Relaxed surfaces of Rb2GeBr4 (Pnma)

Miller indices refer to the conventional cell with roughly a = 12.6 Å, b = 7.3 Å, c = 11.2 Å. A slab's termination, or an adsorbate's site, needn't be the most stable one. Unless it was free, the lattice is the bulk crystal's, which may come from another functional.

A (010) slab (32 Br, 8 Ge and 16 Rb atoms), relaxed in r2SCAN:
56
Lattice="11.1547 0 0 0 12.6369 0 0 0 30.4878" pbc="T T F"
Br 4.881 3.333 7.958
Br 0.697 9.651 7.958
Ge 5.248 5.146 9.577
Ge 0.33 11.464 9.577
Br 7.729 4.76 9.794
Br 9.003 11.079 9.794
Rb 2.167 2.281 9.852
Rb 3.41 8.6 9.852
Rb 6.798 1.167 10.141
Br 1.652 5.682 10.078
Rb 9.934 7.485 10.141
Br 3.926 12 10.078
Br 10.197 2.36 11.469
Br 6.535 8.679 11.469
Br 4.742 3.804 11.618
Br 0.835 10.122 11.618
Ge 10.72 0.937 13.441
Br 2.028 1.485 13.41
Rb 7.719 3.998 13.398
Ge 6.012 7.255 13.441
Br 3.55 7.804 13.41
Rb 9.013 10.317 13.398
Br 7.198 0.562 13.528
Rb 1.383 5.077 13.484
Br 9.534 6.881 13.528
Rb 4.195 11.396 13.484
Br 10.268 2.627 15.194
Br 6.464 8.946 15.194
Br 4.691 3.691 15.294
Br 0.886 10.009 15.294
Rb 6.96 1.241 17.004
Ge 5.143 5.382 17.047
Br 1.621 5.756 16.96
Rb 9.772 7.56 17.004
Ge 0.435 11.7 17.047
Br 3.956 12.075 16.96
Rb 2.141 2.32 17.09
Br 7.605 4.833 17.078
Rb 3.436 8.638 17.09
Br 9.127 11.152 17.078
Br 10.319 2.514 18.869
Br 6.413 8.833 18.869
Br 4.62 3.958 19.019
Br 0.958 10.276 19.019
Rb 1.221 5.151 20.347
Rb 4.357 11.47 20.347
Br 7.229 0.637 20.41
Br 9.503 6.955 20.41
Rb 7.745 4.037 20.636
Rb 8.987 10.356 20.636
Br 2.152 1.558 20.693
Br 3.425 7.877 20.693
Ge 10.825 1.173 20.911
Ge 5.907 7.491 20.911
Br 10.458 2.986 22.53
Br 6.274 9.304 22.53

A (010) slab (32 Br, 8 Ge and 16 Rb atoms), relaxed in r2SCAN with the first 28 atoms held:
56
Lattice="11.1547 0 0 0 12.6369 0 0 0 28.6536" pbc="T T F"
Br 10.225 2.594 11.59
Br 4.647 3.724 11.619
Br 6.507 8.912 11.59
Br 0.93 10.043 11.619
Br 7.203 0.597 13.424
Ge 10.654 1 13.424
Br 2.001 1.457 13.424
Rb 7.672 4.028 13.424
Rb 1.341 5.094 13.424
Br 9.529 6.916 13.424
Ge 6.078 7.318 13.424
Br 3.576 7.776 13.424
Rb 9.06 10.347 13.424
Rb 4.236 11.412 13.424
Br 4.647 3.724 15.23
Br 0.93 10.043 15.23
Br 10.225 2.594 15.258
Br 6.507 8.912 15.258
Rb 6.918 1.224 17.064
Rb 2.095 2.29 17.064
Br 7.578 4.861 17.064
Ge 5.077 5.319 17.064
Br 1.625 5.721 17.064
Rb 9.814 7.543 17.064
Rb 3.483 8.609 17.064
Br 9.154 11.18 17.064
Ge 0.501 11.637 17.064
Br 3.952 12.04 17.064
Br 5.035 3.382 7.754
Br 0.542 9.701 7.754
Br 10.941 0.773 7.864
Br 5.791 7.091 7.864
Ge 5.403 5.142 9.381
Ge 0.174 11.461 9.381
Rb 2.178 2.471 9.615
Rb 3.399 8.789 9.615
Br 7.794 4.718 9.898
Br 8.938 11.036 9.898
Rb 6.826 1.211 9.96
Rb 9.906 7.53 9.96
Br 1.676 5.843 10.084
Br 3.901 12.162 10.084
Br 10.252 2.748 18.911
Br 6.48 9.066 18.911
Br 4.597 3.679 18.994
Br 0.981 9.998 18.994
Ge 10.935 0.483 19.578
Ge 5.797 6.801 19.578
Rb 1.326 5.079 20.264
Rb 4.252 11.397 20.264
Br 7.225 0.389 20.591
Br 1.905 1.27 20.625
Rb 7.627 3.82 20.621
Br 9.507 6.707 20.591
Br 3.672 7.589 20.625
Rb 9.105 10.138 20.621

A (011) slab (32 Br, 8 Ge and 16 Rb atoms), relaxed in r2SCAN:
56
Lattice="12.6369 0 0 0 13.3198 0 0 0 27.2313" pbc="T T F"
Br 9.977 3.309 7.937
Br 8.978 9.969 7.937
Br 7.836 0.153 8.021
Br 11.119 6.813 8.021
Rb 7.72 6.047 8.782
Rb 11.235 12.707 8.782
Ge 11.648 4.682 9.142
Ge 7.307 11.342 9.142
Br 3.708 0.115 9.888
Br 2.61 6.775 9.888
Rb 2.353 3.309 10.221
Rb 3.966 9.969 10.221
Br 5.74 3.761 10.274
Br 0.578 10.421 10.274
Rb 8.623 2.104 10.969
Rb 10.332 8.764 10.969
Br 10.222 5.189 11.139
Br 8.734 11.849 11.139
Br 12.112 1.634 11.166
Br 6.843 8.294 11.166
Ge 5.253 0.722 11.739
Ge 1.065 7.382 11.739
Rb 5.12 5.862 12.973
Rb 1.198 12.522 12.973
Br 3.609 1.985 13.095
Br 1.51 5.242 13.065
Br 2.71 8.645 13.095
Br 4.809 11.901 13.065
Br 9.028 0.609 14.136
Br 9.927 7.268 14.136
Br 7.828 4.012 14.167
Br 11.127 10.672 14.167
Rb 11.439 3.392 14.259
Rb 7.517 10.052 14.259
Ge 7.384 1.872 15.492
Ge 11.571 8.532 15.492
Br 0.525 0.959 16.065
Br 3.903 4.064 16.093
Br 5.793 7.619 16.065
Br 2.415 10.724 16.093
Rb 4.014 0.489 16.262
Rb 2.305 7.149 16.262
Br 12.058 5.493 16.957
Rb 8.671 5.945 17.01
Br 6.897 12.153 16.957
Rb 10.284 12.604 17.01
Br 8.929 2.478 17.344
Br 10.026 9.138 17.344
Ge 5.33 4.572 18.089
Ge 0.989 11.232 18.089
Rb 1.402 3.206 18.449
Rb 4.917 9.866 18.449
Br 4.801 2.44 19.21
Br 1.518 9.1 19.21
Br 3.659 5.944 19.295
Br 2.66 12.604 19.295

A (100) slab (16 Br, 4 Ge and 8 Rb atoms), relaxed in r2SCAN with the first 10 atoms held:
28
Lattice="7.2795 0 0 0 11.1547 0 0 0 28.7617" pbc="T T F"
Rb 5.46 1.341 12.044
Ge 1.82 5.077 12.269
Br 1.82 1.625 12.672
Br 5.46 9.529 13.866
Ge 5.46 6.078 14.268
Rb 1.82 9.814 14.493
Br 5.46 3.576 14.726
Rb 1.82 3.483 15.559
Br 0.014 6.507 15.863
Br 3.625 6.507 15.863
Ge 5.46 10.833 7.821
Br 5.46 2.113 8.331
Rb 1.82 2.052 9.302
Br 3.649 10.238 9.395
Br 7.27 10.238 9.395
Br 3.67 4.61 10.701
Br 7.249 4.61 10.701
Rb 5.46 7.699 10.998
Br 1.82 7.564 11.84
Br 3.665 0.964 17.015
Br 7.254 0.964 17.015
Rb 5.46 9.051 17.455
Br 1.82 9.198 18.121
Rb 5.46 4.03 18.227
Ge 1.82 0.664 18.649
Br 1.82 3.66 18.965
Br 5.46 6.832 20.073
Rb 1.82 6.678 20.283

A (001) slab (16 Br, 4 Ge and 8 Rb atoms), relaxed in r2SCAN with the first 14 atoms held:
28
Lattice="7.2795 0 0 0 12.6369 0 0 0 28.9148" pbc="T T F"
Rb 5.46 2.29 12.363
Br 1.82 1.457 12.457
Br 5.46 5.721 12.832
Rb 1.82 5.094 13.116
Br 0.014 10.043 13.527
Br 3.625 10.043 13.527
Ge 5.46 11.637 13.957
Ge 1.82 1 14.958
Br 3.654 2.594 15.388
Br 7.265 2.594 15.388
Rb 5.46 7.543 15.799
Br 1.82 6.916 16.083
Br 5.46 11.18 16.458
Rb 1.82 10.347 16.552
Br 0.012 9.441 8.031
Br 3.628 9.441 8.031
Ge 1.82 7.804 8.118
Rb 1.82 11.223 10.535
Br 1.82 7.607 10.69
Rb 5.46 8.491 10.858
Br 5.46 11.987 10.853
Br 1.82 0.649 18.062
Rb 1.82 4.146 18.057
Br 5.46 5.029 18.224
Rb 5.46 1.414 18.38
Ge 5.46 4.832 20.797
Br 3.652 3.196 20.883
Br 7.267 3.196 20.883
